Relaxed crystal structures

SrPt3Cu2 (P6/mmm), relaxed in r2SCAN:
{"group": "P6/mmm", "cell": {"a": 5.425, "c": 4.098}, "sites": [["Sr", "1a", 0, 0, 0], ["Pt", "3g", 0.5, 0, 0.5], ["Cu", "2c", "1/3", "2/3", 0]]}

BaPt3Ag2 (P6/mmm), relaxed in r2SCAN:
{"group": "P6/mmm", "cell": {"a": 5.571, "c": 4.51}, "sites": [["Ba", "1a", 0, 0, 0], ["Pt", "3g", 0.5, 0, 0.5], ["Ag", "2c", "1/3", "2/3", 0]]}

CaPd3Cu2 (P6/mmm), relaxed in r2SCAN:
{"group": "P6/mmm", "cell": {"a": 5.345, "c": 4.074}, "sites": [["Ca", "1a", 0, 0, 0], ["Pd", "3g", 0.5, 0, 0.5], ["Cu", "2c", "1/3", "2/3", 0]]}

BaPd3Cu2 (P6/mmm), relaxed in r2SCAN:
{"group": "P6/mmm", "cell": {"a": 5.576, "c": 4.043}, "sites": [["Ba", "1a", 0, 0, 0], ["Pd", "3g", 0.5, 0, 0.5], ["Cu", "2c", "1/3", "2/3", 0]]}

CaPt3Ag2 (P6/mmm), relaxed in r2SCAN:
{"group": "P6/mmm", "cell": {"a": 5.385, "c": 4.534}, "sites": [["Ca", "1a", 0, 0, 0], ["Pt", "3g", 0.5, 0, 0.5], ["Ag", "2c", "1/3", "2/3", 0]]}

SrPt3Cu2 (P6/mmm), relaxed in PBEsol:
{"group": "P6/mmm", "cell": {"a": 5.382, "c": 4.085}, "sites": [["Sr", "1a", 0, 0, 0], ["Pt", "3g", 0.5, 0, 0.5], ["Cu", "2c", "1/3", "2/3", 0]]}

SrPt3Ag2 (P6/mmm), relaxed in r2SCAN:
{"group": "P6/mmm", "cell": {"a": 5.467, "c": 4.524}, "sites": [["Sr", "1a", 0, 0, 0], ["Pt", "3g", 0.5, 0, 0.5], ["Ag", "2c", "1/3", "2/3", 0]]}

BaPt3Cu2 (P6/mmm), relaxed in r2SCAN:
{"group": "P6/mmm", "cell": {"a": 5.518, "c": 4.102}, "sites": [["Ba", "1a", 0, 0, 0], ["Pt", "3g", 0.5, 0, 0.5], ["Cu", "2c", "1/3", "2/3", 0]]}

CaPt3Cu2 (P6/mmm), relaxed in r2SCAN:
{"group": "P6/mmm", "cell": {"a": 5.35, "c": 4.091}, "sites": [["Ca", "1a", 0, 0, 0], ["Pt", "3g", 0.5, 0, 0.5], ["Cu", "2c", "1/3", "2/3", 0]]}

SrPd3Cu2 (P6/mmm), relaxed in r2SCAN:
{"group": "P6/mmm", "cell": {"a": 5.451, "c": 4.064}, "sites": [["Sr", "1a", 0, 0, 0], ["Pd", "3g", 0.5, 0, 0.5], ["Cu", "2c", "1/3", "2/3", 0]]}
